Relaxed structures from a DFT study of interstitial Ti in YAl3N4 (Cm)

They can include metastable forms and reference structures, such as a clean host or a free molecule. Learned potentials proposed many of the starting structures, and made any amorphous part.

A periodic cell (Al27N36TiY9, charge +4), relaxed in r2SCAN:
73
Lattice="0 -9.8123 0 9.1326 0 5.0285 -8.6343 -4.9061 5.0669" pbc="T T T"
Y 0.23 -6.621 0.145
Y 0.106 -3.24 0.098
N -0.586 -8.461 1.036
N 0.053 -4.892 1.36
N 0.128 -1.465 1.44
Ti 2.735 -8.07 2.136
Al 1.798 -4.887 2.054
Al 1.94 -1.719 2.084
Al 0.468 -9.497 2.226
Al -1.626 -8.103 2.546
Al -1.376 -4.883 2.518
Al -1.402 -1.668 2.511
N 4.479 -8.121 2.991
N -1.044 -9.73 3.467
N -1.219 -6.558 3.463
N 4.913 -4.876 3.531
N -1.263 -3.248 3.513
N 4.776 -1.642 3.454
N 1.403 -8.277 3.716
N 1.301 -11.393 3.924
N 1.282 -4.909 3.897
N -4.729 -13.059 3.993
N -4.616 -9.801 4.002
N 6.922 -9.763 4.004
N 7.178 -6.578 4.03
N -4.696 -6.473 4.012
N 7.326 -3.187 4.037
Al -5.584 -11.399 4.366
Al 0.439 -6.563 4.374
Al -5.651 -4.868 4.411
Al 0.402 -3.248 4.425
Al -5.501 -8.157 4.49
Al 6.29 -1.713 4.624
Al 0.496 -9.827 4.7
Al 6.444 -4.807 4.67
Y 3.224 -11.427 5.026
Al 6.878 -8.185 5.046
Y 3.236 -4.872 4.969
Y -2.806 -13.027 5.142
Y -2.645 -9.821 5.096
Y 3.48 -8.175 5.065
Y -2.751 -6.52 5.09
N -6.179 -11.382 6.222
N -6.327 -14.652 6.334
N 3.369 -6.508 6.311
N -2.331 -4.884 6.348
N 3.436 -3.256 6.334
N -2.241 -11.416 6.412
N 3.341 -9.795 6.376
N -2.512 -8.176 6.418
N 0.2 -6.588 6.43
N 0.277 -3.245 6.417
N -5.807 -8.193 6.543
N 6.019 -11.425 6.595
N 0.19 -9.734 6.562
N 5.827 -8.131 6.645
N 6.035 -4.876 6.602
Al -0.587 -4.882 6.801
Al -0.559 -11.451 7.152
Al 4.992 -9.83 7.195
Al -0.817 -8.139 7.182
Al 4.981 -6.437 7.197
Al 5.057 -3.267 7.183
Al 1.923 -6.568 7.41
Al 1.956 -3.243 7.412
Al 1.895 -9.74 7.508
Al -3.959 -8.199 7.55
Al -3.215 -4.881 7.916
Al -3.124 -11.423 7.968
N 1.964 -4.888 8.319
N 1.904 -11.417 8.377
N 2.016 -8.128 8.507
Y 0.368 -5.18 9.705

A periodic cell (Al27N36TiY9, charge +2), relaxed in r2SCAN:
73
Lattice="0 -9.8123 0 9.1326 0 5.0285 -8.6343 -4.9061 5.0669" pbc="T T T"
N 0.146 -1.639 1.283
N 0.182 -8.131 1.492
N 0.183 -4.958 1.482
Al 1.853 -1.637 2.042
Al 2.045 -8.261 2.072
Al 2.047 -4.826 2.069
Al -1.605 -8.362 2.205
Al -1.605 -4.725 2.203
Al -1.34 -1.637 2.416
N -1.721 -6.542 2.779
Ti 0.156 -6.542 2.854
N 4.716 -8.198 3.3
N 4.715 -4.89 3.299
N -1.241 -9.79 3.372
N -1.24 -3.298 3.37
N 4.757 -1.637 3.435
N -4.61 -9.833 3.948
N -4.612 -3.25 3.947
N 1.22 -1.636 3.891
N 1.36 -8.094 3.979
N -4.545 -6.54 3.951
N 1.359 -4.991 3.976
Al 6.312 -8.198 4.341
Al 6.312 -4.887 4.341
Al 0.386 -9.777 4.43
Al 0.386 -3.308 4.43
Al -5.518 -11.448 4.454
Al -5.435 -8.176 4.473
Al -5.436 -4.909 4.472
Al 6.355 -1.636 4.479
Y -2.461 -6.544 4.928
Y -2.69 -9.797 5.045
Y -2.69 -3.292 5.044
Y 3.16 -1.637 4.959
Y -8.56 -14.666 5.076
Y -8.563 -8.233 5.071
Y 3.373 -8.211 5.052
Al 0.783 -6.543 5.134
Y 3.373 -4.874 5.052
N 5.856 -8.277 6.308
N 5.855 -4.808 6.308
N -2.529 -11.451 6.35
N 3.307 -9.87 6.363
N -2.496 -8.118 6.355
N 3.321 -6.543 6.379
N -2.496 -4.97 6.356
N 3.306 -3.216 6.361
N -5.816 -11.45 6.512
N 0.113 -9.795 6.487
N -5.766 -8.137 6.493
N -5.768 -4.948 6.492
N 0.112 -3.292 6.487
N 6.029 -1.636 6.487
N 0.206 -6.543 6.875
Al -0.835 -11.449 7.091
Al 4.994 -9.891 7.099
Al 5.139 -6.541 7.116
Al 4.994 -3.193 7.098
Al -0.839 -8.184 7.193
Al -0.838 -4.902 7.193
Al -4.013 -11.45 7.447
Al 1.87 -9.816 7.489
Al -3.981 -8.119 7.454
Al -3.982 -4.969 7.453
Al 1.87 -3.27 7.487
Al 2.003 -6.545 7.667
N 1.978 -11.449 8.492
N 2.079 -8.217 8.537
N 2.074 -4.87 8.536
N -1.377 -14.703 9.035
N -1.434 -11.448 8.968
N -1.381 -8.193 9.035
Y 0.476 -11.45 10.045

A periodic cell (Al27N36TiY9, charge +2, atomic moments summing to 1.5 μB), relaxed in r2SCAN:
73
Lattice="0 -9.8123 0 9.1326 0 5.0285 -8.6343 -4.9061 5.0669" pbc="T T T"
Y 0.056 -3.361 0.035
N 0.133 -1.655 1.286
N 0.174 -8.117 1.472
N 0.197 -4.998 1.492
Al 1.839 -1.646 2.048
Al 2.026 -8.268 2.064
Al 2.062 -4.826 2.065
Al -1.58 -8.379 2.195
Al -3.625 -6.568 2.208
Al -1.553 -4.762 2.243
Al -1.343 -1.654 2.426
N -1.774 -6.59 2.785
Ti 0.252 -6.559 2.942
N 4.703 -8.202 3.284
N 4.714 -4.898 3.281
N -1.245 -9.802 3.369
N -1.24 -3.313 3.38
N 4.736 -1.645 3.441
N -4.638 -9.845 3.949
N -4.509 -6.556 3.908
N 1.211 -1.645 3.896
N 1.368 -8.13 3.993
N 1.402 -4.967 3.978
N -4.634 -3.266 3.953
Al 6.308 -8.21 4.314
Al 6.316 -4.9 4.316
Al 0.39 -9.785 4.435
Al -5.44 -8.169 4.448
Al 0.398 -3.329 4.432
Al -5.545 -11.463 4.467
Al -5.438 -4.941 4.45
Al 6.34 -1.647 4.481
Y -2.71 -9.805 5.029
Y -2.368 -6.545 4.983
Y -2.709 -3.296 5.037
Y 3.142 -1.663 4.973
Y -8.571 -14.67 5.094
Y 3.429 -8.247 5.085
Y 3.446 -4.88 5.085
Al 1.1 -6.547 5.237
N 2.751 -6.56 6.144
N -2.534 -11.455 6.337
N 5.821 -8.295 6.299
N 5.859 -4.838 6.316
N 3.287 -9.905 6.386
N -2.531 -8.145 6.355
N -2.538 -4.954 6.365
N 3.304 -3.229 6.391
N -5.812 -11.457 6.51
N 0.096 -9.806 6.492
N -5.777 -8.132 6.478
N -5.791 -4.964 6.48
N 0.102 -3.305 6.49
N 6.023 -1.653 6.499
N 0.05 -6.554 6.796
Al -0.844 -11.46 7.081
Al 4.977 -9.922 7.115
Al 4.993 -3.203 7.12
Al -0.874 -8.204 7.192
Al -0.876 -4.903 7.193
Al -4.022 -11.459 7.434
Al -4.008 -8.124 7.447
Al -4.02 -4.975 7.449
Al 1.843 -9.83 7.498
Al 1.851 -3.292 7.495
Al 1.835 -6.561 7.691
N 1.951 -11.469 8.506
N 2.048 -8.215 8.547
N 2.052 -4.906 8.543
N -1.456 -11.46 8.954
N -1.39 -8.204 9.041
N -1.39 -4.904 9.041
Y 0.441 -11.462 10.056

A periodic cell (Al27N36TiY9), relaxed in r2SCAN:
73
Lattice="0 -9.8123 0 9.1326 0 5.0285 -8.6343 -4.9061 5.0669" pbc="T T T"
Y 0.025 -9.743 0.04
Y 0.026 -3.34 0.036
N 0.181 -1.637 1.298
N 0.334 -8.057 1.457
N 0.332 -5.026 1.455
Al 2.286 -8.224 1.721
Al 2.288 -4.858 1.718
Al 1.897 -1.636 2.044
Al -1.348 -1.639 2.413
Al -1.318 -8.19 2.499
Al -1.319 -4.899 2.5
Ti 0.927 -6.538 2.847
N -1.222 -9.852 3.404
N 4.766 -8.197 3.374
N 4.764 -4.893 3.376
N -1.223 -3.238 3.406
N 4.76 -1.639 3.409
N -1.249 -6.546 3.512
N -4.583 -9.773 3.816
N -4.702 -6.539 3.774
N -4.584 -3.306 3.815
N 1.292 -1.637 3.945
N 7.209 -9.783 4.015
N 7.209 -3.307 4.014
Al -5.448 -11.447 4.19
Al -5.504 -8.172 4.313
Al -5.504 -4.909 4.314
Al 6.32 -8.159 4.482
N 0.849 -8.053 4.453
N 0.844 -5.037 4.453
Al 6.319 -4.929 4.483
Al 6.353 -1.638 4.478
Al 0.315 -9.813 4.567
Al 0.315 -3.275 4.567
Y 3.03 -8.139 4.808
Y 3.027 -4.942 4.808
Y -2.722 -9.812 5.031
Y -2.886 -6.545 5.004
Y -2.725 -3.279 5.031
Y 3.246 -1.639 5.017
Al 0.068 -6.547 5.112
N -5.665 -11.449 6.105
N 3.305 -6.542 6.248
N 3.35 -9.728 6.263
N 3.35 -3.358 6.266
N -2.56 -11.451 6.374
N -2.503 -8.152 6.354
N -5.66 -8.079 6.361
N -5.664 -5.004 6.363
N -2.503 -4.94 6.353
N 6.011 -1.637 6.44
N 6.093 -8.155 6.468
N 6.093 -4.931 6.47
N 0.052 -13.039 6.591
N 0.051 -9.861 6.589
N 0.026 -6.544 6.945
Al 5.072 -9.755 7.004
Al 5.033 -6.542 6.977
Al 5.071 -3.33 7.005
Al -0.893 -11.45 7.176
Al -0.878 -8.223 7.242
Al -0.878 -4.866 7.242
Al 1.868 -9.792 7.392
Al 1.868 -3.293 7.394
Al -4.044 -11.45 7.489
Al -3.932 -8.159 7.506
Al 1.905 -6.542 7.516
Al -3.932 -4.931 7.505
N 2.044 -11.446 8.314
N 1.975 -8.213 8.475
N 1.974 -4.87 8.477
N -1.401 -11.45 9.046
Y 0.605 -11.449 9.977

A periodic cell (Al27N36TiY9, atomic moments summing to 1.5 μB), relaxed in r2SCAN:
73
Lattice="0 -9.8123 0 9.1326 0 5.0285 -8.6343 -4.9061 5.0669" pbc="T T T"
N 0.169 -1.634 1.288
N 0.348 -8.102 1.447
N 0.343 -4.986 1.454
Al 2.225 -8.279 1.61
Al 2.259 -4.796 1.74
Al 1.875 -1.641 2.039
Al -1.34 -1.64 2.407
Al -1.296 -8.206 2.476
Al -1.298 -4.881 2.493
Ti 0.973 -6.527 2.791
N -1.212 -9.848 3.402
N 4.718 -8.2 3.357
N 4.748 -4.885 3.367
N -1.228 -3.232 3.412
N 4.742 -1.64 3.415
N -1.175 -6.556 3.465
N -4.651 -6.539 3.79
N -4.606 -3.299 3.842
N -4.594 -9.791 3.854
N 1.29 -1.642 3.942
N 7.176 -9.789 3.987
N 7.175 -6.543 3.957
N 7.192 -3.296 4.005
Al -5.475 -11.45 4.254
Al -5.486 -8.158 4.322
Al -5.492 -4.931 4.314
N 0.947 -8.085 4.402
Al 6.299 -8.167 4.461
N 0.858 -5.009 4.475
Al 6.303 -4.914 4.479
Al 6.339 -1.639 4.478
Al 0.334 -9.821 4.554
Al 0.31 -3.264 4.573
Y 3.023 -4.943 4.821
Y 3.072 -8.13 4.876
Y -2.705 -9.811 5.024
Y -2.811 -6.545 4.978
Y -2.727 -3.275 5.026
Y 3.237 -1.636 5.026
Y -8.61 -8.248 5.077
Al 0.162 -6.562 5.085
N -5.696 -11.474 6.212
N 3.347 -9.742 6.3
N -2.505 -8.15 6.348
N -5.652 -8.055 6.348
N 3.325 -6.521 6.277
N -2.517 -4.938 6.345
N 3.335 -3.348 6.287
N -2.562 -11.449 6.364
N -5.663 -5.021 6.374
N 6.006 -1.636 6.45
N 6.084 -8.167 6.462
N 6.093 -4.916 6.476
N 0.048 -13.032 6.603
N 0.052 -9.854 6.585
N 0.024 -6.557 6.919
Al 5.068 -9.775 7.031
Al 5.056 -6.534 6.987
Al 5.057 -3.317 7.021
Al -0.898 -11.447 7.169
Al -0.886 -8.223 7.241
Al -0.884 -4.87 7.217
Al 1.86 -9.797 7.425
Al 1.857 -3.289 7.424
Al -4.023 -11.444 7.493
Al -3.941 -8.148 7.493
Al 1.905 -6.541 7.515
Al -3.946 -4.943 7.495
N 2.02 -11.442 8.374
N 1.998 -8.199 8.471
N 1.987 -4.889 8.478
Y 0.524 -11.451 9.982
Y 0.494 -14.653 10.092

A periodic cell (Al27N36TiY9, charge -2), relaxed in r2SCAN:
73
Lattice="0 -9.8123 0 9.1326 0 5.0285 -8.6343 -4.9061 5.0669" pbc="T T T"
N 0.162 -1.642 1.307
N 0.367 -8.111 1.523
N 0.37 -4.978 1.523
Al 2.277 -8.237 1.721
Al 2.28 -4.848 1.718
Al 1.866 -1.638 2.035
Al -1.339 -1.639 2.41
Al -1.275 -8.209 2.498
Al -1.276 -4.879 2.498
Ti 0.924 -6.538 2.787
N -1.244 -9.862 3.43
N 4.784 -8.225 3.38
N 4.784 -4.868 3.381
N -1.242 -3.227 3.43
N 4.745 -1.64 3.413
N -1.209 -6.545 3.49
N -4.585 -9.77 3.806
N -4.652 -6.539 3.771
N -4.585 -3.309 3.806
N 7.196 -9.813 4.006
N 7.181 -6.544 3.965
N 7.196 -3.273 4
N 1.285 -1.636 3.965
Al -5.466 -11.446 4.183
Al -5.489 -8.159 4.307
Al -5.49 -4.922 4.308
Al 6.346 -8.176 4.478
N 0.847 -8.089 4.521
N 0.849 -5.001 4.519
Al 6.347 -4.912 4.478
Al 6.353 -1.638 4.477
Al 0.3 -9.824 4.587
Al 0.301 -3.262 4.587
Y 3.026 -8.129 4.783
Y 3.027 -4.951 4.785
Y -2.748 -13.084 5.045
Y -2.747 -9.821 5.045
Y -2.829 -6.543 4.981
Y 3.238 -1.636 5.029
Y -8.59 -14.619 5.067
Y -8.592 -8.283 5.062
Al 0.134 -6.545 5.11
N -5.665 -11.45 6.071
N 3.331 -6.54 6.244
N 3.344 -9.723 6.265
N -5.647 -8.07 6.341
N -2.51 -8.146 6.348
N -5.654 -5.017 6.343
N -2.511 -4.946 6.349
N 3.342 -3.357 6.27
N -2.608 -11.453 6.393
N 5.998 -1.637 6.439
N 6.11 -8.163 6.473
N 6.109 -4.921 6.474
N 0.024 -13.026 6.613
N 0.023 -9.873 6.61
N 0.022 -6.542 6.941
Al 5.067 -9.751 6.999
Al 5.057 -6.541 6.967
Al 5.065 -3.332 7
Al -0.938 -11.45 7.19
Al -0.886 -8.215 7.238
Al -0.887 -4.871 7.242
Al 1.855 -9.784 7.41
Al 1.854 -3.298 7.416
Al -4.119 -11.452 7.519
Al -3.94 -8.151 7.502
Al 1.916 -6.542 7.494
Al -3.943 -4.94 7.502
N 2.045 -11.441 8.296
N 2.009 -8.182 8.448
N 2.009 -4.904 8.449
Y 0.549 -11.445 9.929

A periodic cell (Al27N36TiY9, charge -2, atomic moments summing to 1.3 μB), relaxed in r2SCAN:
73
Lattice="0 -9.8123 0 9.1326 0 5.0285 -8.6343 -4.9061 5.0669" pbc="T T T"
N 0.179 -1.643 1.296
N 0.349 -8.09 1.525
N 0.339 -5 1.508
Al 2.285 -4.862 1.726
Al 2.275 -8.326 1.818
Al 1.895 -1.615 2.043
Al -1.332 -1.655 2.416
Al -1.299 -8.195 2.515
Al -1.323 -4.897 2.5
Ti 0.922 -6.527 2.846
N -1.214 -9.867 3.404
N 4.819 -8.164 3.389
N 4.785 -4.883 3.378
N -1.273 -3.25 3.432
N 4.783 -1.654 3.403
N -1.276 -6.54 3.521
N -4.675 -6.553 3.737
N -4.57 -9.782 3.818
N -4.584 -3.3 3.773
N 7.225 -9.79 4.042
N 7.218 -3.299 4.015
N 1.233 -1.732 3.958
Al -5.452 -11.456 4.203
Al -5.489 -8.169 4.297
Al -5.495 -4.914 4.25
Al 0.347 -9.826 4.54
Al 6.351 -8.155 4.492
N 0.814 -8.053 4.512
N 0.822 -5.038 4.512
Al 6.337 -4.921 4.482
Al 6.369 -1.637 4.48
Al 0.275 -3.301 4.588
Y 3.023 -8.131 4.78
Y 3.012 -4.926 4.784
Y -2.701 -9.806 5.024
Y -2.91 -6.521 5.03
Y 3.209 -1.592 4.952
Y -8.559 -14.628 5.093
Y -2.775 -13.088 5.057
Y -8.582 -8.272 5.091
Al 0.067 -6.547 5.136
N -5.662 -11.481 6.114
N 3.317 -6.509 6.232
N -5.642 -5.032 6.212
N 3.343 -3.312 6.229
N 3.357 -9.725 6.271
N -5.643 -8.081 6.335
N -2.493 -8.148 6.35
N -2.568 -11.435 6.374
N -2.532 -4.925 6.396
N 6.027 -1.633 6.436
N 6.108 -8.159 6.472
N 6.091 -4.921 6.457
N 0.027 -13.037 6.615
N 0.052 -9.87 6.602
Al 5.074 -9.762 6.997
N 0.012 -6.538 6.968
Al 5.041 -6.542 6.955
Al 5.06 -3.306 6.972
Al -0.904 -11.447 7.186
Al -0.87 -8.224 7.245
Al -0.896 -4.863 7.267
Al 1.873 -9.79 7.398
Al 1.866 -3.278 7.377
Al -4.066 -11.442 7.498
Al -3.926 -8.164 7.502
Al 1.91 -6.536 7.486
Al -4.012 -4.913 7.536
N 2.05 -11.442 8.314
N 1.988 -4.872 8.423
N 1.997 -8.193 8.453
N -1.398 -11.437 9.048
Y 0.603 -11.46 9.973

A periodic cell (Al27N36TiY9, charge -4, atomic moments summing to 1.6 μB), relaxed in r2SCAN:
73
Lattice="0 -9.8123 0 9.1326 0 5.0285 -8.6343 -4.9061 5.0669" pbc="T T T"
Y 0.05 -9.531 0.034
Y 0.084 -3.111 0.1
N -0.099 -1.349 1.375
N 0.355 -7.935 1.512
N 0.32 -4.768 1.565
Al 2.409 -8.047 1.692
Al 2.176 -3.996 1.987
Al 1.517 -1.478 2.273
Al -1.518 -11.337 2.537
Al -1.303 -8.141 2.59
Al -1.358 -4.797 2.573
Ti 0.95 -6.356 2.873
N 4.82 -8.273 3.428
N 4.84 -1.716 3.397
N -1.339 -6.464 3.548
N 4.897 -4.985 3.452
N -1.36 -3.151 3.522
N -4.651 -9.933 3.578
N -1.445 -9.744 3.589
N -4.697 -6.604 3.707
N -4.595 -3.487 3.652
N 7.23 -9.813 4.031
Al -5.358 -11.604 4.105
N 7.326 -6.596 4.077
N 7.277 -3.326 4.081
N 1.013 -11.272 4.156
Al -5.408 -8.311 4.205
Al -5.499 -5.005 4.295
Al 6.356 -8.188 4.516
N 0.763 -8.027 4.499
Al 6.408 -4.97 4.531
Al 6.392 -1.663 4.499
N 0.783 -4.948 4.571
Y 2.958 -8.163 4.737
Y 3.024 -4.99 4.731
Al 0.194 -3.211 4.679
Al 0.109 -9.717 4.766
Y 3.133 -1.723 4.829
Y -8.459 -11.249 5.03
Y -2.924 -13.08 5.142
Y -2.974 -6.686 5.097
Al 0.018 -6.508 5.133
Y -3.08 -9.891 5.202
N -4.983 -11.811 5.896
N -4.909 -8.484 5.979
N 3.318 -9.834 6.113
N 3.322 -6.604 6.209
N 3.31 -3.365 6.181
N -2.269 -8.235 6.396
N -5.731 -4.996 6.42
N -2.504 -4.999 6.355
N 5.975 -1.68 6.409
N -2.382 -11.477 6.469
N 6.093 -8.193 6.458
N 6.108 -4.953 6.457
N 0.083 -13.07 6.703
N 0.165 -9.873 6.761
Al 5.039 -9.831 6.873
Al 5.051 -6.575 6.949
Al 5.044 -3.386 6.912
N 0.081 -6.545 6.985
Al -0.786 -11.463 7.275
Al -0.734 -8.255 7.324
Al -0.869 -4.893 7.267
Al 1.981 -9.869 7.425
Al 1.898 -3.356 7.408
Al -3.965 -11.521 7.507
Al -3.772 -8.284 7.513
Al 1.953 -6.588 7.505
Al -3.938 -4.992 7.531
N 2.078 -11.544 8.377
N 2.021 -8.257 8.481
N 1.995 -4.949 8.476

A periodic cell (Al27N36TiY9, charge -3, atomic moments summing to 0.8 μB), relaxed in r2SCAN:
73
Lattice="0 -9.8123 0 9.1326 0 5.0285 -8.6343 -4.9061 5.0669" pbc="T T T"
Y 0.035 -9.5 0.039
Y 0.076 -3.065 0.124
N -0.074 -1.311 1.382
N 0.311 -7.848 1.469
N 0.305 -4.767 1.535
Al 2.44 -8.015 1.693
Al 2.186 -4.027 1.989
Al 1.543 -1.458 2.278
Al -1.51 -11.326 2.539
Al -1.34 -8.122 2.584
Al -1.381 -4.801 2.567
Ti 0.92 -6.361 2.927
N 4.81 -8.261 3.429
N 4.84 -1.722 3.399
N 4.892 -4.99 3.453
N -1.343 -3.149 3.507
N -4.656 -9.939 3.581
N -1.444 -9.731 3.58
N -1.368 -6.46 3.562
N -4.732 -6.613 3.707
N -4.596 -3.494 3.659
N 7.228 -9.814 4.033
Al -5.354 -11.611 4.106
N 7.338 -6.607 4.07
N 7.289 -3.343 4.089
N 1.026 -11.263 4.151
Al -5.419 -8.326 4.214
Al -5.511 -5.003 4.303
N 0.765 -8.002 4.44
Al 6.347 -8.189 4.518
N 0.776 -4.98 4.511
Al 6.405 -4.98 4.536
Al 6.387 -1.67 4.501
Al 0.113 -9.708 4.749
Y 3.031 -4.996 4.739
Al 0.21 -3.216 4.662
Y 2.96 -8.183 4.752
Y 3.139 -1.733 4.841
Y -8.46 -11.193 5.013
Y -2.906 -13.083 5.134
Y -3.014 -6.688 5.111
Al -0.043 -6.521 5.14
Y -3.074 -9.891 5.198
N -4.959 -11.798 5.902
N -4.907 -8.483 5.992
N 3.325 -9.842 6.118
N 3.306 -6.615 6.207
N 3.312 -3.385 6.183
N -2.253 -8.232 6.39
N -5.732 -4.983 6.447
N -2.501 -5 6.357
N 5.983 -1.686 6.412
N -2.354 -11.478 6.459
N 6.084 -8.192 6.459
N 6.099 -4.963 6.459
N 0.099 -13.09 6.682
N 0.183 -9.87 6.742
Al 5.045 -9.835 6.878
Al 5.047 -3.393 6.918
N 0.09 -6.553 6.984
Al 5.036 -6.579 6.954
Al -0.757 -11.471 7.259
Al -0.722 -8.268 7.332
Al -0.866 -4.898 7.27
Al 1.989 -9.883 7.424
Al 1.902 -3.372 7.408
Al -3.916 -11.518 7.502
Al -3.75 -8.285 7.515
Al 1.956 -6.601 7.522
Al -3.931 -4.988 7.538
N 2.076 -11.563 8.382
N 1.999 -8.289 8.51
N 1.978 -4.957 8.495

A periodic cell (Al27N36TiY9, charge -3, atomic moments summing to 2.1 μB), relaxed in r2SCAN:
73
Lattice="0 -9.8123 0 9.1326 0 5.0285 -8.6343 -4.9061 5.0669" pbc="T T T"
Y 0.055 -9.571 0.041
Y 0.058 -3.14 0.071
N -0.048 -1.404 1.385
N 0.344 -7.958 1.497
N 0.347 -4.779 1.557
Al 2.41 -8.065 1.698
Al 2.141 -3.971 1.987
Al 1.541 -1.42 2.318
Al -1.498 -11.348 2.539
Al -1.323 -8.155 2.578
Al -1.357 -4.796 2.559
Ti 0.922 -6.397 2.86
N 4.817 -8.269 3.433
N 4.862 -4.974 3.42
N 4.83 -1.709 3.408
N -1.313 -6.462 3.528
N -1.34 -3.163 3.516
N -4.659 -9.932 3.592
N -1.448 -9.751 3.588
N -4.684 -6.608 3.714
N -4.595 -3.485 3.664
N 7.231 -9.814 4.037
Al -5.369 -11.604 4.118
N 7.31 -6.59 4.063
N 7.267 -3.323 4.065
N 1.024 -11.25 4.172
Al -5.415 -8.309 4.199
Al -5.495 -5.01 4.292
Al 6.355 -8.189 4.52
N 0.768 -8.019 4.488
Al 6.388 -4.966 4.51
N 0.839 -4.936 4.514
Al 6.382 -1.661 4.502
Y 2.96 -8.175 4.748
Al 0.214 -3.202 4.67
Al 0.105 -9.706 4.769
Y 3.046 -4.995 4.766
Y 3.14 -1.724 4.86
Y -8.477 -11.267 5.027
Y -2.909 -13.074 5.132
Y -2.939 -6.67 5.073
Al 0.05 -6.486 5.123
Y -3.091 -9.885 5.207
N -4.998 -11.809 5.918
N -4.99 -8.468 6.002
N 3.322 -9.831 6.132
N 3.323 -6.604 6.215
N 3.317 -3.376 6.194
N -2.297 -8.225 6.389
N -2.51 -4.99 6.354
N 6.111 -4.951 6.446
N 5.987 -1.681 6.417
N -2.374 -11.473 6.457
N 6.096 -8.194 6.464
N -5.738 -5.018 6.457
N 0.089 -13.078 6.689
N 0.16 -9.861 6.757
Al 5.045 -9.832 6.888
Al 5.053 -3.383 6.923
Al 5.057 -6.577 6.951
N 0.075 -6.532 6.968
Al -0.778 -11.461 7.262
Al -0.75 -8.246 7.303
Al -0.879 -4.885 7.272
Al 1.974 -9.866 7.431
Al 1.898 -3.359 7.414
Al -3.934 -11.535 7.505
Al -3.786 -8.253 7.505
Al 1.946 -6.587 7.507
Al -3.938 -4.99 7.537
N 2.066 -11.547 8.385
N 2.014 -8.249 8.484
N 1.997 -4.954 8.481

A periodic cell (Al27N36TiY9, charge -1, atomic moments summing to 0.8 μB), relaxed in r2SCAN:
73
Lattice="0 -9.8123 0 9.1326 0 5.0285 -8.6343 -4.9061 5.0669" pbc="T T T"
Y 0.036 -9.729 0.02
N 0.171 -1.638 1.295
N 0.351 -8.091 1.49
N 0.35 -4.995 1.487
Al 2.276 -8.238 1.723
Al 2.278 -4.845 1.72
Al 1.882 -1.637 2.036
Al -1.343 -1.639 2.41
Al -1.292 -8.2 2.501
Al -1.294 -4.888 2.5
Ti 0.932 -6.538 2.812
N -1.232 -9.859 3.418
N 4.774 -8.209 3.374
N 4.773 -4.882 3.376
N -1.232 -3.23 3.419
N 4.755 -1.639 3.408
N -1.225 -6.545 3.5
N -4.585 -9.774 3.811
N -4.674 -6.539 3.772
N -4.585 -3.306 3.81
N 7.202 -9.794 4.012
N 7.207 -6.543 3.976
N 7.202 -3.294 4.009
N 1.288 -1.637 3.951
Al -5.459 -11.446 4.191
Al -5.495 -8.164 4.308
Al -5.495 -4.916 4.308
Al 6.327 -8.166 4.482
N 0.847 -8.075 4.497
N 0.844 -5.015 4.497
Al 6.326 -4.921 4.481
Al 6.355 -1.638 4.477
Al 0.307 -9.819 4.579
Al 0.307 -3.268 4.578
Y 3.025 -8.126 4.795
Y 3.024 -4.955 4.795
Y -2.735 -9.814 5.037
Y -2.854 -6.545 4.99
Y -2.736 -3.276 5.037
Y 3.244 -1.637 5.02
Y -8.6 -8.261 5.084
Al 0.108 -6.546 5.114
N -5.675 -11.45 6.093
N 3.319 -6.541 6.249
N 3.347 -9.726 6.261
N -5.655 -8.071 6.347
N -5.658 -5.013 6.348
N 3.347 -3.357 6.264
N -2.584 -11.451 6.382
N -2.506 -8.149 6.351
N -2.507 -4.942 6.35
N 6.006 -1.637 6.438
N 6.103 -8.161 6.472
N 6.103 -4.925 6.473
N 0.038 -13.03 6.606
N 0.037 -9.869 6.604
N 0.021 -6.543 6.947
Al 5.069 -9.755 7.001
Al 5.047 -6.542 6.972
Al 5.068 -3.329 7.001
Al -0.918 -11.45 7.185
Al -0.882 -8.22 7.241
Al -0.882 -4.868 7.241
Al 1.864 -9.79 7.398
Al 1.864 -3.294 7.4
Al -4.08 -11.451 7.502
Al -3.937 -8.155 7.5
Al 1.908 -6.542 7.505
Al -3.938 -4.935 7.5
N 2.042 -11.445 8.309
N 1.993 -8.199 8.461
N 1.992 -4.885 8.462
Y 0.577 -11.451 9.963

A periodic cell (Al27N36TiY9, charge +1, atomic moments summing to 0.8 μB), relaxed in r2SCAN:
73
Lattice="0 -9.8123 0 9.1326 0 5.0285 -8.6343 -4.9061 5.0669" pbc="T T T"
N 0.143 -1.637 1.275
N 0.181 -8.12 1.487
N 0.183 -4.963 1.48
Al 1.845 -1.637 2.042
Al 2.038 -8.253 2.081
Al 2.039 -4.831 2.079
Al -1.608 -8.354 2.192
Al -1.608 -4.73 2.191
Al -1.34 -1.637 2.409
N -1.827 -6.541 2.706
Ti 0.149 -6.539 2.87
N 4.707 -8.201 3.301
N 4.706 -4.886 3.301
N -1.24 -9.792 3.361
N -1.241 -3.294 3.362
N 4.755 -1.636 3.435
N -4.605 -9.837 3.948
N -4.607 -3.247 3.945
N 1.214 -1.635 3.89
N 1.379 -8.099 3.99
N -4.541 -6.541 3.966
N 1.375 -4.986 3.987
Al 6.306 -8.212 4.34
Al 6.305 -4.875 4.34
Al 0.39 -9.762 4.422
Al 0.389 -3.322 4.422
Al -5.521 -11.449 4.468
Al -5.422 -8.172 4.476
Al -5.424 -4.914 4.474
Al 6.355 -1.636 4.477
Y -2.427 -6.545 4.909
Y -2.681 -9.787 5.039
Y -2.684 -3.301 5.038
Y 3.153 -1.638 4.952
Y -8.554 -14.653 5.069
Y -8.559 -8.239 5.063
Y 3.378 -8.2 5.076
Al 0.673 -6.547 5.133
Y 3.375 -4.889 5.075
N -2.537 -11.45 6.338
N 5.855 -8.321 6.285
N 5.854 -4.765 6.285
N 3.298 -9.881 6.365
N -2.497 -8.118 6.36
N 3.401 -6.545 6.419
N -2.495 -4.971 6.36
N 3.297 -3.21 6.363
N -5.806 -11.448 6.514
N 0.109 -9.798 6.492
N -5.771 -8.138 6.498
N -5.774 -4.945 6.495
N 0.11 -3.288 6.491
N 6.026 -1.637 6.483
N 0.244 -6.545 6.92
Al -0.847 -11.45 7.09
Al 4.993 -9.897 7.092
Al 5.231 -6.542 7.137
Al 4.991 -3.188 7.09
Al -0.835 -8.176 7.191
Al -0.832 -4.911 7.192
Al -4.014 -11.45 7.449
Al -3.985 -4.969 7.45
Al 1.87 -9.823 7.499
Al -3.985 -8.117 7.452
Al 1.869 -3.266 7.498
Al 2.042 -6.546 7.667
N 1.973 -11.451 8.509
N 2.095 -8.222 8.54
N 2.092 -4.868 8.538
N -1.463 -11.449 8.955
N -1.38 -8.188 9.028
N -1.376 -4.897 9.03
Y 0.439 -11.45 10.049
